Relaxed structures: BeHg3Te4

In BeHg3Te4, a fraction x of the Te atoms was replaced by S. Every composition used one cell of 8 atoms with 4 of these sites, and the atoms and the lattice relaxed.

BeHg3Te4 (P-43m), relaxed in PBEsol:
{"group": "P-43m", "cell": {"a": 6.275}, "sites": [["Be", "1a", 0, 0, 0], ["Hg", "3c", 0, 0.5, 0.5], ["Te", "4e", 0.2268, 0.2268, 0.2268]]}

BeHg3S4 (P-43m), relaxed in PBEsol:
{"group": "P-43m", "cell": {"a": 5.599}, "sites": [["Be", "1a", 0, 0, 0], ["Hg", "3c", 0, 0.5, 0.5], ["S", "4e", 0.2194, 0.2194, 0.2194]]}
